Relaxed structures: amorphous Hf40Al36Ti24 oxide

A learned potential made each cell by melting and quenching, and DFT then relaxed it at 0 K.

A cell of the glass, with its volume free (Al12Hf14O62Ti8), relaxed in r2SCAN+rVV10:
96
Lattice="10.2716 0 0 0 10.2716 0 0 0 10.2716" pbc="T T T"
O 3.564 1.241 0.118
O 3.398 8.089 0.338
O 1.07 1.124 0.517
Ti 9.589 0.544 0.868
O 5.983 2.328 0.858
Al 7.755 2.684 0.859
O 3.954 4.267 0.939
O 1.384 6.758 0.908
O 5.757 9.752 0.909
Hf 9.648 7.627 1.102
O 7.519 7.685 1.054
O 9.167 3.654 1.343
Hf 1.952 4.678 1.515
O 6.422 5.439 1.69
O 7.903 1.008 1.789
Ti 2.688 1.056 1.778
Al 5.95 0.98 2.05
O 2.086 2.756 2.178
Ti 2.888 7.817 2.213
Al 6.315 8.514 2.153
O 2.131 9.537 2.177
Al 4.847 4.94 2.305
O 9.687 9.31 2.259
O 4.286 1.145 2.756
O 3.328 5.873 2.766
O 9.253 6.542 2.772
O 4.545 8.213 2.785
Al 7.588 5.986 2.964
O 0.761 4.668 3.234
O 9.97 1.301 3.325
O 6.631 2.246 3.378
O 6.46 9.873 3.373
O 6.747 7.396 3.571
O 1.383 7.658 3.608
Hf 8.108 0.792 3.885
Hf 0.724 9.628 3.907
O 1.989 0.942 3.96
Hf 0.946 2.782 3.954
O 5.136 4.42 3.966
O 7.786 4.963 4.391
Hf 0.268 6.207 4.428
O 2.854 3.309 4.641
Hf 3.799 1.515 4.782
Ti 6.719 3.369 4.823
O 9.084 9.492 4.842
Ti 3.553 5.168 4.935
Hf 5.57 8.398 4.909
O 4.103 9.736 5.324
O 8.229 2.171 5.402
O 4.153 6.897 5.424
O 1.738 5.491 5.615
O 5.469 2.062 5.717
O 1.382 9.189 5.839
O 0.486 3.063 5.878
O 9.295 6.433 5.979
Al 7.587 5.846 6.103
O 6.78 9.997 6.211
O 6.396 7.187 6.306
O 6.513 4.413 6.409
O 2.747 1.235 6.526
Al 8.433 9.473 6.489
O 3.889 4.655 6.622
Ti 2.798 9.736 6.781
Al 9.532 2.167 6.852
Al 5.863 1.039 7.1
O 9.478 0.423 7.278
Hf 1.812 4.123 7.304
Hf 4.712 6.371 7.485
O 8.864 8.319 7.698
O 8.615 3.275 7.784
Al 9.504 6.593 7.913
O 4.72 0.069 8.011
O 0.264 5.103 8.01
O 7.811 5.788 7.958
O 3.503 8.068 7.986
Al 7.012 3.913 8.059
O 6.095 2.338 8.287
O 0.642 2.463 8.251
Al 10.255 9.357 8.327
O 0.75 7.655 8.434
O 3.121 2.917 8.52
O 1.69 10.092 8.482
O 2.891 5.704 8.615
O 5.483 4.908 8.846
Ti 1.958 1.531 9.145
O 5.79 7.472 9.093
Ti 2.246 7.181 9.294
Hf 4.787 9.123 9.545
Hf 9.659 3.806 9.559
Hf 4.751 3.084 9.685
O 7.491 4.044 9.861
O 9.158 6.243 9.919
O 8.887 1.76 9.964
Hf 7.084 6.101 9.957
O 9.706 9.328 10.044
O 1.302 4.005 10.135

A cell of the glass, with its volume free (Al12Hf14O64Ti9), relaxed in r2SCAN+rVV10:
99
Lattice="10.5109 0 0 0 10.5109 0 0 0 10.5109" pbc="T T T"
Al 8.034 2.011 0.077
O 1.724 4.947 0.249
O 3.501 1.194 0.432
Ti 2.819 3.314 0.394
O 6.489 1.237 0.539
O 0.255 8.496 0.482
O 8.817 0.284 0.686
O 8.988 5.553 0.778
Hf 10.452 4.243 1.13
O 5.294 5.802 1.07
O 2.822 7.332 1.056
Hf 6.903 9.779 1.121
O 9.196 2.576 1.333
Hf 7.177 6.258 1.427
Al 4.997 1.501 1.515
O 4.283 3.188 1.594
O 1.49 2.906 1.753
O 5.06 10.219 1.982
Ti 0.294 8.467 2.339
Al 9.17 1.09 2.435
O 6.984 8.025 2.397
O 0.795 6.63 2.576
O 7.164 4.707 2.69
Hf 2.897 6.978 2.909
O 0.014 10.5 2.858
O 7.792 10.501 2.946
O 3.177 5.021 3.028
O 1.902 8.941 3.039
O 5.78 2.066 3.112
O 10.186 4.364 3.172
Hf 5.158 4.107 3.364
Hf 1.862 3.569 3.639
O 9.51 7.936 3.614
Al 4.662 9.701 3.585
O 8.691 2.186 3.841
Al 8.401 3.956 3.823
O 4.399 7.992 3.852
Ti 1.452 0.022 4.106
O 3.378 0.206 4.191
Hf 7.708 8.707 4.25
O 3.713 3.1 4.396
Hf 0.023 6.131 4.489
Hf 6.929 1.36 4.597
O 1.54 1.801 4.583
O 6.081 9.898 4.579
O 1.998 6.908 4.847
O 6.769 3.622 4.902
O 8.653 5.396 4.92
O 5.141 5.609 4.973
Al 3.569 1.609 5.274
O 1.055 4.425 5.297
Al 4.898 7.334 5.444
O 6.727 7.454 5.509
O 8.608 10.041 5.556
O 1.228 9.715 5.681
O 5.192 1.268 5.846
Hf 6.96 5.358 6.087
O 10.439 7.275 6.136
Ti 1.816 8.082 6.268
O 7.663 1.711 6.598
O 3.724 8.175 6.559
Al 1.585 3.428 6.664
O 2.979 2.265 6.802
Ti 8.446 0.189 7.187
O 0.255 2.407 7.215
O 8.051 4.219 7.432
Al 5.382 0.7 7.479
O 2.586 4.576 7.553
O 5.445 4.798 7.613
O 8.315 6.774 7.681
O 6.754 10.022 7.699
Ti 4.063 3.588 7.834
Al 10.032 7.527 7.801
O 5.565 7.334 7.994
Al 7.327 2.759 8.125
O 1.305 8.04 8.052
O 3.942 10.47 8.21
O 5.628 2.218 8.26
O 9.264 9.179 8.316
Hf 7.232 8.204 8.718
Ti 4.2 8.565 8.657
O 8.657 1.505 8.867
Ti 0.155 2.104 8.93
Hf 8.683 5.185 9.143
O 10.359 6.375 9.136
O 3.472 6.829 9.119
O 1.992 2.374 9.395
Hf 5.095 5.765 9.534
O 0.581 0.303 9.56
Ti 2.611 0.391 9.606
O 10.112 3.701 9.634
O 4.104 4.015 9.656
O 7.458 3.536 9.8
O 7.063 6.309 9.827
O 5.605 8.905 9.928
O 2.729 9.123 9.851
Hf 1.668 7.092 10.002
Al 9.722 9.668 10.101
O 8.145 8.583 10.483

A cell of the glass, with its volume free (Al14Hf14O65Ti8), relaxed in r2SCAN+rVV10:
101
Lattice="10.4809 0 0 0 10.4809 0 0 0 10.4809" pbc="T T T"
Hf 7.367 2.967 0.037
O 7.188 0.542 0.096
O 3.104 7.055 0.11
O 4.144 1.633 0.306
Hf 4.609 5.642 0.266
O 6.428 4.85 0.502
O 0.717 7.921 0.519
Al 10.274 9.332 0.798
O 0.7 0.359 0.852
O 1.014 5.108 0.917
Ti 7.88 6.009 0.868
O 3.554 3.982 1.108
O 8.78 4.178 1.148
Ti 1.666 6.769 1.302
O 6.5 9.116 1.745
Al 1.77 3.655 1.844
O 6.571 2.516 1.9
O 4.855 6.554 2.103
Hf 7.164 0.512 2.258
Hf 4.394 2.24 2.276
O 9.749 9.462 2.429
O 2.436 1.97 2.502
O 0.279 3.005 2.603
O 7.772 6.735 2.572
O 8.87 1.471 2.724
Hf 0.598 0.992 2.802
O 5.286 0.695 3.117
Hf 8.852 3.461 3.072
O 1.161 7.249 3.135
Hf 5.943 7.749 3.16
O 2.102 4.731 3.355
O 9.712 5.237 3.689
O 1.89 9.893 3.723
O 4.286 3.381 3.938
Al 0.837 5.758 3.999
O 7.309 4.53 4.056
Hf 0.11 8.829 4.118
O 7.408 10.258 4.178
Al 8.256 6.14 4.278
O 4.711 8.899 4.315
O 10.212 0.312 4.592
Al 5.635 0.07 4.824
Al 2.918 4.205 4.84
O 9.239 7.579 4.94
O 6.834 7.077 4.978
O 9.381 2.775 5.121
Hf 5.786 3.895 5.154
O 6.466 1.949 5.363
Hf 2.985 9.374 5.366
O 4.013 0.629 5.53
Hf 8.475 0.995 5.493
O 1.937 2.981 5.748
O 4.154 5.205 5.678
O 1.147 5.475 5.716
O 1.196 8.343 5.884
Ti 10.418 3.856 6.314
O 9.009 5.075 6.344
O 6.394 9.628 6.255
Hf 7.944 8.237 6.427
O 1.827 0.148 6.661
Ti 2.89 1.691 6.706
O 9.206 10.011 6.744
O 4.398 2.899 6.772
O 6.3 4.406 7.064
Ti 0.975 6.712 7.331
O 4.02 8.786 7.305
Al 0.486 9.492 7.356
O 7.785 1.567 7.482
Ti 5.99 2.244 7.578
Al 7.808 5.112 7.614
O 2.829 6.481 7.631
Ti 4.281 5.362 7.664
O 9.778 7.887 7.73
O 7.575 6.826 7.817
Al 5.603 9.475 7.833
O 10.446 3.084 7.854
O 5.091 0.686 8.098
O 0.541 5.434 8.443
O 1.516 8.319 8.362
O 7.282 9.261 8.524
O 2.733 1.771 8.648
O 0.196 0.216 8.709
Hf 8.7 0.448 8.93
O 5.02 6.507 8.854
Ti 3.216 8.174 8.93
O 8.254 4.252 9.045
O 3.693 4.422 9.132
O 5.89 2.854 9.215
Al 8.635 7.58 9.178
Al 4.174 0.361 9.604
O 5.063 9.252 9.685
O 2.673 9.961 9.718
Al 1.44 0.899 9.769
Hf 10.195 4.146 9.798
O 9.156 2.119 10.011
Al 3.169 2.987 9.976
O 9.32 6.244 10.206
O 8.962 9.151 10.165
O 7.134 7.388 10.387
Al 6.747 9.142 10.404
O 1.424 2.789 10.468

A cell of the glass, with its volume free (Al14Hf14O65Ti8), relaxed in r2SCAN+rVV10:
101
Lattice="10.4363 0 0 0 10.4363 0 0 0 10.4363" pbc="T T T"
O 1.726 4.279 0.021
Ti 4.41 10.127 0.208
O 0.585 9.883 0.278
Al 3.406 3.46 0.413
Hf 5.039 7.172 0.46
O 5.194 2.52 0.619
Al 0.666 2.845 0.577
O 2.377 2.076 0.873
O 3.545 8.62 0.865
O 9.987 4.268 0.982
Al 8.609 7.606 1.008
Ti 8.168 4.564 1.067
Al 0.928 5.532 1.131
O 0.033 7.131 1.183
O 8.486 0.638 1.346
O 6.326 5.185 1.394
O 5.628 0.02 1.496
O 2.372 6.566 1.511
O 6.771 7.88 1.509
Hf 1.595 8.551 1.539
O 3.79 4.272 2.02
O 0.203 1.937 2.101
O 7.783 3.11 2.134
O 8.47 6.11 2.198
Hf 5.67 3.382 2.325
Al 1.894 1.426 2.419
O 8.961 8.686 2.419
O 4.689 6.841 2.55
Hf 7.217 9.784 2.525
O 2.726 10.364 2.696
Al 8.92 1.82 2.752
O 0.921 5.235 2.93
Al 3.246 5.805 2.891
Hf 6.573 6.461 3.173
O 1.059 8.36 3.431
Hf 9.927 6.987 3.528
O 5.055 2.069 3.749
O 7.826 0.838 3.797
O 2.126 2.566 3.771
O 6.109 4.634 3.878
Ti 0.561 3.778 4.003
Al 3.916 10.009 3.996
O 5.7 9.784 4.108
O 9.584 2.663 4.226
O 8.093 7.551 4.395
O 9.363 5.141 4.474
O 3.024 5.658 4.637
Al 3.57 2.383 4.742
O 3.258 8.604 4.815
O 5.842 6.764 5.081
Hf 6.346 1.115 5.231
O 3.646 0.738 5.352
O 0.579 6.956 5.398
O 10.38 9.782 5.369
Ti 1.447 8.619 5.52
O 7.103 2.972 5.576
O 0.854 4.08 5.772
Hf 8.867 3.85 5.887
Hf 5.629 4.628 5.852
O 4.13 3.413 5.95
Al 1.826 5.707 5.98
Ti 7.733 7.296 6.185
Hf 4.484 7.7 6.225
O 7.716 10.36 6.457
Ti 9.536 0.281 6.638
O 7.554 5.476 6.552
O 9.823 2.101 6.797
O 2.512 7.303 6.837
O 4.549 5.861 7.072
O 1.829 9.757 7.103
O 5.696 1.323 7.162
O 6.464 8.046 7.219
O 4.576 9.425 7.203
O 9.078 7.553 7.336
Hf 3.433 0.642 7.553
O 2.173 2.161 7.65
O 1.605 5.181 7.779
O 6.181 4.056 7.886
O 9.289 4.381 7.874
Hf 0.684 3.298 8.017
Hf 6.354 9.915 8.141
O 10.006 10.113 8.32
Al 2.188 6.671 8.49
Ti 7.706 5.171 8.61
Al 4.757 5.242 8.674
Al 1.228 9.618 8.902
Al 9.548 7.681 8.988
O 0.922 7.782 9.065
O 4.9 0.779 9.181
O 7.581 0.876 9.203
Hf 6.04 2.479 9.173
O 4.181 3.713 9.276
O 6.142 6.106 9.404
O 2.794 10.23 9.356
O 3.623 6.451 9.472
O 10.337 2.076 9.632
O 5.534 8.866 9.789
O 7.608 3.761 9.877
O 8.685 6.315 9.881
O 8.673 8.834 10.046
Ti 9.225 0.342 10.118
